Relaxed surfaces of BaCaFe2O5 (P4/mmm)

Miller indices refer to the conventional cell with roughly a = 3.9 Å, c = 7.7 Å. A slab's termination, or an adsorbate's site, needn't be the most stable one. Unless it was free, the lattice is the bulk crystal's, which may come from another functional.

A (101) slab (6 Ba, 6 Ca, 12 Fe and 30 O atoms), relaxed in r2SCAN+U:
54
Lattice="7.8281 0 0 3.9141 8.4484 0 0 0 26.206" pbc="T T F"
Ba 7.828 0.342 8.052
O 3.914 5.608 8.36
O 7.828 5.465 8.495
Fe 5.883 5.773 8.83
Fe 9.773 5.773 8.83
O 1.829 2.056 9.031
O 5.999 2.056 9.031
O 5.809 7.522 9.507
O 9.847 7.522 9.507
Ca 3.914 3.177 9.608
Ca 7.828 3.344 9.749
Fe 2.013 0.784 10.428
Fe 5.816 0.784 10.428
O 5.824 4.717 10.365
O 9.833 4.717 10.365
O 7.828 0.944 10.676
O 3.914 1.101 10.722
Ba 7.828 6.725 11.338
Ba 3.914 6.688 11.368
O 7.828 3.743 12.029
O 3.914 3.728 12.052
Fe 1.967 4.026 12.248
Fe 5.861 4.025 12.248
O 1.98 0.133 12.39
O 5.848 0.133 12.39
Ca 3.914 1.522 13.134
Ca 7.828 1.486 13.072
O 5.89 5.728 13.103
O 9.766 5.728 13.103
O 1.934 2.875 13.816
O 5.894 2.875 13.816
Fe 5.861 7.431 13.958
Fe 9.795 7.431 13.958
O 3.914 7.728 14.155
O 7.828 7.714 14.177
Ba 3.914 4.768 14.838
Ba 7.828 4.731 14.868
O 7.828 1.907 15.484
O 3.914 2.064 15.53
Fe 1.902 2.224 15.778
Fe 5.927 2.224 15.778
O 5.824 6.74 15.841
O 9.833 6.74 15.841
Ca 7.828 8.113 16.457
Ca 3.914 8.28 16.598
O 2.019 3.935 16.699
O 5.809 3.935 16.699
O 2.085 0.952 17.175
O 5.743 0.952 17.175
Fe 5.883 5.684 17.376
Fe 9.773 5.684 17.376
O 7.828 5.992 17.711
O 3.914 5.849 17.846
Ba 3.914 2.666 18.154

A (101) slab (6 Ba, 6 Ca, 12 Fe and 30 O atoms), relaxed in r2SCAN+U with the first 22 atoms held:
54
Lattice="7.8281 0 0 3.9141 8.4484 0 0 0 25.5089" pbc="T T F"
O 3.914 7.712 10.672
O 7.828 7.712 10.672
Ba 3.914 4.822 11.369
Ba 7.828 4.822 11.369
O 3.914 1.931 12.066
O 7.828 1.931 12.066
Fe 1.957 2.214 12.214
Fe 5.871 2.214 12.214
O 5.871 6.806 12.406
O 9.785 6.806 12.406
O 1.957 3.915 13.103
O 5.871 3.915 13.103
Ca 3.914 8.139 13.103
Ca 7.828 8.139 13.103
O 1.957 1.024 13.8
O 5.871 1.024 13.8
Fe 5.871 5.616 13.992
Fe 9.785 5.616 13.992
O 3.914 5.899 14.14
O 7.828 5.899 14.14
Ba 3.914 3.008 14.837
Ba 7.828 3.008 14.837
Ba 3.902 6.893 8.113
Ba 7.84 6.893 8.113
O 4 3.945 8.321
O 7.742 3.945 8.321
Fe 1.957 3.948 8.703
Fe 5.871 3.979 8.787
O 1.957 0.036 8.866
O 5.871 0.118 8.892
O 5.871 5.753 9.546
O 9.785 5.816 9.494
Ca 3.898 1.502 9.762
Ca 7.845 1.502 9.762
O 1.957 2.734 10.261
O 5.871 2.841 10.269
Fe 5.871 7.423 10.592
Fe 9.785 7.43 10.584
O 4.036 0.219 15.42
O 7.706 0.219 15.42
O 5.871 4.89 15.735
Fe 5.871 0.431 15.787
Fe 1.957 0.485 15.846
O 9.785 4.954 15.766
O 1.957 2.219 16.531
O 5.871 2.195 16.5
Ca 3.922 6.42 16.551
Ca 7.82 6.42 16.551
O 5.871 7.454 16.864
O 9.785 7.564 16.928
Fe 5.871 3.847 17.329
Fe 1.957 3.875 17.344
O 3.913 4.224 17.626
O 7.83 4.224 17.626

A (001) slab (4 Ba, 4 Ca, 8 Fe and 20 O atoms), relaxed in r2SCAN+U with the first 14 atoms held:
36
Lattice="5.5353 0 0 0 5.5353 0 0 0 28.8547" pbc="T T F"
Ca 0 0 11.644
Ca 2.768 2.768 11.644
O 1.384 1.384 13.148
O 4.151 1.384 13.148
O 1.384 4.151 13.148
O 4.151 4.151 13.148
Fe 2.768 0 13.468
Fe 0 2.768 13.468
Ba 0 0 15.387
O 2.768 0 15.387
O 0 2.768 15.387
Ba 2.768 2.768 15.387
Fe 2.768 0 17.306
Fe 0 2.768 17.306
O 2.768 0 7.863
O 0 2.768 7.863
Ba 0 0 8.031
Ba 2.768 2.768 8.031
Fe 2.768 0 9.764
Fe 0 2.768 9.764
O 1.384 1.384 10.118
O 4.151 1.384 10.118
O 1.384 4.151 10.118
O 4.151 4.151 10.118
O 1.384 1.384 17.626
O 4.151 1.384 17.626
O 1.384 4.151 17.626
O 4.151 4.151 17.626
Ca 0 0 19.157
Ca 2.768 2.768 19.157
O 1.384 1.384 20.587
O 4.151 1.384 20.587
O 1.384 4.151 20.587
O 4.151 4.151 20.587
Fe 2.768 0 20.839
Fe 0 2.768 20.839

A (211) slab (14 Ba, 14 Ca, 28 Fe and 70 O atoms), relaxed in r2SCAN+U:
126
Lattice="9.3111 0 0 0.561 14.4548 0 0 0 27.7312" pbc="T T F"
O 8.551 11.863 7.757
O 6.712 2.782 7.928
O 2.331 10.352 7.925
Ca 3.493 12.668 8.196
O 7.656 7.999 8.32
Fe 5.58 4.124 8.368
Ba 6.727 10.356 8.386
O 2.539 0.411 8.519
Fe 0.75 11.238 8.495
Ba 1.505 3.256 8.649
O 3.959 3.551 8.912
O 5.517 13.202 9.074
O 1.065 5.856 9.312
O 4.866 8.395 9.338
Fe 3.351 9.534 9.267
Fe 7.694 2.391 9.429
O 5.997 5.582 9.372
O 1.527 12.768 9.351
Ca 4.445 1.071 9.548
O 9.132 1.185 9.607
Fe 6.522 7.425 9.612
Ca 9.542 8.068 9.621
Ba 8.156 13.41 9.942
Fe 1.397 0.14 9.97
O 3.987 11.147 9.995
O 9.328 10.407 10.061
O 8.479 3.885 10.166
Ba 3.468 6.158 10.359
O 6.362 1.995 10.696
O 2.36 8.78 10.661
Fe 5.117 12.504 10.828
Fe 0.252 5.303 10.916
O 7.452 8.571 10.936
O 2.66 1.577 10.968
O 6.658 11.411 11.128
Ca 1.948 11.48 11.358
O 1.727 4.235 11.469
Ca 6.509 4.367 11.545
Fe 8.136 10.292 11.623
O 5.562 14.253 11.58
O 0.534 7.063 11.731
O 1.607 13.882 11.796
Fe 3.109 3.097 11.977
O 5.885 6.554 12.014
Ba 5.026 9.263 12.098
Ba 9.346 2.166 12.274
Fe 6.117 1.145 12.456
O 4.387 4.333 12.543
O 9.232 11.714 12.51
O 4.002 12.202 12.535
Fe 1.756 8.305 12.558
O 8.436 4.924 12.699
O 7.646 0.063 12.758
Ca 2.99 0.058 12.978
O 3.255 7.223 13.006
Ca 7.904 7.302 13.056
O 2.371 10.028 13.202
Fe 9.71 13.476 13.282
O 6.828 2.807 13.36
O 7.521 9.688 13.441
Fe 4.805 6.255 13.513
O 2.588 2.415 13.653
Ba 6.672 12.398 13.726
Ba 1.555 5.301 14.005
O 5.078 0.828 14.078
Fe 3.422 11.443 14.218
O 0.706 8.01 14.29
O 0.837 0.437 14.371
Fe 7.828 4.222 14.449
O 5.856 7.67 14.529
Ca 9.633 10.396 14.676
O 4.972 10.476 14.725
Ca 4.676 3.185 14.753
O 9.331 3.18 14.973
O 9.102 12.774 15.032
O 4.225 5.496 15.196
O 8.306 5.984 15.221
Fe 6.471 9.393 15.173
O 3.839 13.365 15.188
Fe 1.548 2.099 15.275
Ba 7.631 1.078 15.457
Ba 3.201 8.435 15.633
O 2.341 11.144 15.717
Fe 4.557 0.147 15.755
O 6.619 3.816 15.935
O 7.693 10.636 16
Fe 9.401 7.406 16.108
O 2.664 3.445 16.152
Ca 1.718 13.331 16.186
O 6.5 13.463 16.262
Ca 6.279 6.218 16.373
O 1.569 6.287 16.604
O 5.006 1.666 16.763
O 0.774 9.127 16.795
Fe 7.974 12.395 16.815
Fe 3.11 5.194 16.903
O 1.303 1.249 17.035
O 5.866 8.918 17.07
Ba 4.759 11.54 17.373
O 9.059 13.813 17.565
O 4.24 6.551 17.736
O 8.21 7.291 17.67
Fe 6.269 3.104 17.761
Ba 9.382 4.288 17.789
O 7.844 2.059 18.124
Ca 7.995 9.63 18.11
Fe 1.705 10.273 18.119
Ca 3.22 2.172 18.183
Fe 9.282 0.853 18.303
O 6.699 4.93 18.38
O 3.36 9.303 18.393
O 7.161 11.842 18.42
O 2.23 12.116 18.359
Fe 4.875 8.164 18.464
O 2.709 4.496 18.658
O 4.268 14.147 18.819
Ba 6.722 14.442 19.082
O 5.127 2.833 19.212
Fe 7.476 6.46 19.236
Ba 1.5 7.342 19.345
O 0.571 9.699 19.411
Fe 2.647 13.574 19.363
Ca 4.733 5.03 19.535
O 0.954 0.462 19.803
O 5.895 7.346 19.806
O 8.987 5.835 19.974

A (102) slab (8 Ba, 8 Ca, 16 Fe and 40 O atoms), relaxed in r2SCAN+U:
72
Lattice="7.8281 0 0 0 10.8321 0 0 0 26.6214" pbc="T T F"
O 1.957 6.331 8.025
O 1.957 9.672 8.502
O 5.871 9.87 8.746
O 0.004 2.303 8.853
O 3.91 2.303 8.853
Fe 1.957 7.9 9.005
Ba 0.042 5.352 9.173
Ba 3.872 5.352 9.173
Fe 1.957 2.342 9.284
Fe 5.871 2.315 9.312
Ca 0.092 10.53 9.257
Ca 3.822 10.53 9.257
O 3.99 7.951 9.429
O 7.752 7.951 9.429
Fe 5.871 8.186 9.411
O 5.871 3.849 10.424
O 1.957 3.854 10.431
O 1.957 0.935 10.467
O 5.871 1.029 10.6
O 1.957 6.753 10.937
O 5.871 6.771 10.932
O 0.006 10.179 11.636
O 3.908 10.179 11.636
Fe 1.957 5.114 11.937
Fe 5.871 5.104 11.911
Ca 0.032 7.737 11.944
Ca 3.882 7.737 11.944
Fe 1.957 10.422 11.947
Fe 5.871 10.428 11.942
Ba 0 2.417 11.992
Ba 3.915 2.417 11.992
O 3.92 5.277 12.201
O 7.822 5.277 12.201
O 5.871 8.845 13.107
O 1.957 8.861 13.13
O 5.871 0.911 13.341
O 1.957 0.953 13.281
O 5.871 3.835 13.491
O 1.957 3.851 13.515
O 0.006 7.419 14.42
O 3.908 7.419 14.42
Ba 0 10.279 14.63
Ba 3.914 10.279 14.63
Fe 1.957 2.268 14.68
Fe 5.871 2.274 14.675
Ca 3.946 4.96 14.678
Ca 7.796 4.96 14.678
Fe 1.957 7.593 14.71
Fe 5.871 7.582 14.685
O 3.92 2.517 14.986
O 7.822 2.517 14.986
O 1.957 5.926 15.69
O 5.871 5.943 15.685
O 1.957 0.835 16.022
O 5.871 0.929 16.154
O 1.957 8.848 16.197
O 5.871 8.843 16.19
Fe 1.957 4.511 17.21
O 0.076 4.745 17.192
O 3.838 4.745 17.192
Fe 1.957 10.382 17.31
Fe 5.871 10.354 17.337
Ca 4.006 2.166 17.365
Ca 7.736 2.166 17.365
Ba 3.956 7.345 17.449
Ba 7.786 7.345 17.449
Fe 5.871 4.796 17.616
O 3.918 10.394 17.768
O 7.824 10.394 17.768
O 1.957 2.826 17.876
O 5.871 3.024 18.119
O 5.871 6.365 18.597
